Relaxed surfaces of CuUBa2O6 (I4/m)

Miller indices refer to the conventional cell with roughly a = 5.8 Å, c = 8.8 Å. A slab's termination, or an adsorbate's site, needn't be the most stable one. Unless it was free, the lattice is the bulk crystal's, which may come from another functional.

A (112) slab (8 Ba, 4 Cu, 24 O and 4 U atoms), relaxed in r2SCAN with the first 22 atoms held:
40
Lattice="6.0597 0 0 0 8.1366 0 0 0 27.9557" pbc="T T F"
O 2.006 4.241 9.662
O 1.92 7.964 9.757
O 5.156 4.068 9.857
O 0.713 1.97 11.089
Cu 0.597 0 11.217
Ba 3.627 2.034 11.217
U 0.597 4.068 11.217
Ba 3.627 6.102 11.217
O 0.481 6.167 11.345
O 2.098 4.068 12.577
O 5.334 0.173 12.677
O 5.248 3.896 12.772
O 2.424 0 12.872
O 4.041 6.038 14.104
U 3.925 0 14.232
Ba 0.896 2.034 14.232
Cu 3.925 4.068 14.232
Ba 0.896 6.102 14.232
O 3.81 2.098 14.36
O 5.427 0 15.592
O 2.603 4.241 15.692
O 2.517 7.964 15.787
O 5.03 0.1 7.015
O 1.911 8.088 6.995
O 3.712 5.896 8.206
U 3.446 8.116 8.166
Ba 0.46 1.862 8.301
Ba 0.39 6.239 8.251
O 3.403 2.203 8.379
Cu 3.479 4.072 8.476
O 4.83 0.009 9.675
O 5.752 4.06 15.771
Cu 1.036 8.134 16.967
O 1.115 1.866 17.068
Ba 4.058 2.206 17.148
Ba 4.128 5.966 17.199
O 0.806 6.309 17.241
U 1.072 4.089 17.282
O 5.543 3.97 18.43
O 2.604 4.116 18.456

A (112) slab with H added as an adsorbate (8 Ba, 4 Cu, 1 H, 24 O and 4 U atoms, net moment 1 μB), relaxed in r2SCAN with the first 12 atoms held:
41
Lattice="6.0597 0 0 0 8.1366 0 0 0 27.9557" pbc="T T F"
O 5.03 0.1 7.018
O 1.911 8.088 6.997
O 3.712 5.896 8.209
U 3.446 8.116 8.168
Ba 0.46 1.862 8.303
Ba 0.39 6.239 8.254
O 3.403 2.203 8.382
Cu 3.479 4.072 8.479
O 4.83 0.009 9.678
O 2.006 4.241 9.664
O 1.92 7.964 9.76
O 5.156 4.068 9.86
O 0.72 1.969 11.061
Ba 3.666 2.001 11.207
U 0.607 4.053 11.235
Ba 3.647 6.128 11.223
Cu 0.656 8.133 11.255
O 0.547 6.151 11.376
O 2.103 4.002 12.6
O 5.495 0.171 12.794
O 5.273 3.885 12.781
O 2.56 0.136 12.882
O 3.972 6.016 14.031
Ba 1.015 6.137 14.172
Ba 0.945 2.067 14.298
Cu 3.983 4.082 14.292
U 4.032 8.127 14.284
O 4.048 2.141 14.585
O 2.63 7.936 15.749
O 5.46 7.897 15.722
O 2.678 4.276 15.853
O 5.906 4.455 15.911
O 0.886 2.014 17
Ba 4.227 2.182 17.24
Cu 1.115 0.192 17.255
Ba 4.179 6.044 17.28
U 1.17 4.118 17.393
O 1.285 6.539 17.934
O 5.637 4.132 18.547
O 2.634 3.898 18.602
H 1.153 6.532 18.889

A (112) slab with H added as an adsorbate (8 Ba, 4 Cu, 1 H, 24 O and 4 U atoms, net moment 1 μB), relaxed in r2SCAN with the first 12 atoms held:
41
Lattice="6.0597 0 0 0 8.1366 0 0 0 27.9557" pbc="T T F"
O 5.03 0.1 7.018
O 1.911 8.088 6.997
O 3.712 5.896 8.209
U 3.446 8.116 8.168
Ba 0.46 1.862 8.303
Ba 0.39 6.239 8.254
O 3.403 2.203 8.382
Cu 3.479 4.072 8.479
O 4.83 0.009 9.678
O 2.006 4.241 9.664
O 1.92 7.964 9.76
O 5.156 4.068 9.86
O 0.758 1.979 11.105
Ba 3.639 2.008 11.217
U 0.611 4.073 11.238
Ba 3.645 6.128 11.217
Cu 0.629 8.133 11.248
O 0.48 6.158 11.349
O 2.1 4.099 12.63
O 5.351 0.168 12.706
O 5.268 3.886 12.753
O 2.422 8.097 12.898
U 3.95 0.005 14.231
O 4.047 5.993 14.228
Ba 0.902 2.074 14.305
Cu 3.949 4.059 14.261
Ba 0.896 6.081 14.314
O 3.737 2.142 14.385
O 5.449 0.063 15.609
O 2.654 7.988 15.801
O 5.577 4.017 15.873
O 2.427 4.189 15.923
Cu 1.003 0.003 17.145
Ba 4.035 2.125 17.132
Ba 4.114 6.031 17.139
O 1.124 1.952 17.218
O 0.831 6.197 17.291
U 0.998 4.074 17.401
O 5.625 3.945 18.641
O 2.836 4.152 18.718
H 3.052 4.103 19.653

A (112) slab with H added as an adsorbate (8 Ba, 4 Cu, 1 H, 24 O and 4 U atoms, net moment 1 μB), relaxed in r2SCAN with the first 12 atoms held:
41
Lattice="6.0597 0 0 0 8.1366 0 0 0 27.9557" pbc="T T F"
O 5.03 0.1 7.018
O 1.911 8.088 6.997
O 3.712 5.896 8.209
U 3.446 8.116 8.168
Ba 0.46 1.862 8.303
Ba 0.39 6.239 8.254
O 3.403 2.203 8.382
Cu 3.479 4.072 8.479
O 4.83 0.009 9.678
O 2.006 4.241 9.664
O 1.92 7.964 9.76
O 5.156 4.068 9.86
O 0.759 1.983 11.107
Ba 3.644 2.002 11.22
U 0.606 4.073 11.241
Ba 3.646 6.129 11.21
Cu 0.638 8.13 11.244
O 0.486 6.152 11.341
O 2.116 4.096 12.597
O 5.381 0.167 12.693
O 5.276 3.893 12.8
O 2.445 8.084 12.9
Cu 3.902 4.059 14.239
O 4.112 6.005 14.228
U 3.992 8.132 14.229
Ba 0.938 2.059 14.293
Ba 0.938 6.084 14.308
O 3.791 2.112 14.365
O 5.493 0.064 15.611
O 2.563 4.181 15.754
O 2.688 7.983 15.804
O 5.711 3.997 15.998
Ba 3.989 2.094 17.129
Ba 4.078 6.003 17.133
Cu 1.039 8.128 17.142
O 1.171 1.944 17.234
O 0.883 6.183 17.286
U 1.075 4.069 17.388
O 2.545 4.143 18.581
O 5.323 3.937 18.739
H 5.171 3.976 19.685

A (112) slab (8 Ba, 4 Cu, 24 O and 4 U atoms), relaxed in r2SCAN with the first 12 atoms held:
40
Lattice="6.0597 0 0 0 8.1366 0 0 0 27.9557" pbc="T T F"
O 5.03 0.1 7.018
O 1.911 8.088 6.997
O 3.712 5.896 8.209
U 3.446 8.116 8.168
Ba 0.46 1.862 8.303
Ba 0.39 6.239 8.254
O 3.403 2.203 8.382
Cu 3.479 4.072 8.479
O 4.83 0.009 9.678
O 2.006 4.241 9.664
O 1.92 7.964 9.76
O 5.156 4.068 9.86
O 0.756 1.971 11.115
Ba 3.652 1.991 11.247
U 0.611 4.073 11.226
Ba 3.654 6.146 11.245
Cu 0.613 8.128 11.235
O 0.494 6.159 11.331
O 2.13 4.093 12.565
O 5.329 0.149 12.675
O 5.28 3.908 12.784
O 2.439 8.079 13.054
O 4.132 6.032 14.234
Ba 0.962 2.102 14.252
Cu 3.98 4.053 14.287
Ba 0.947 6.012 14.285
U 4.04 8.125 14.309
O 3.843 2.075 14.377
O 5.656 0.061 15.578
O 2.59 4.176 15.714
O 5.758 3.991 15.846
O 2.936 7.981 16.08
Cu 1.17 8.111 16.882
O 1.253 1.846 17.076
Ba 4.141 2.155 17.228
O 0.92 6.267 17.157
U 1.152 4.047 17.328
Ba 4.228 5.916 17.27
O 5.687 3.933 18.537
O 2.722 4.088 18.477
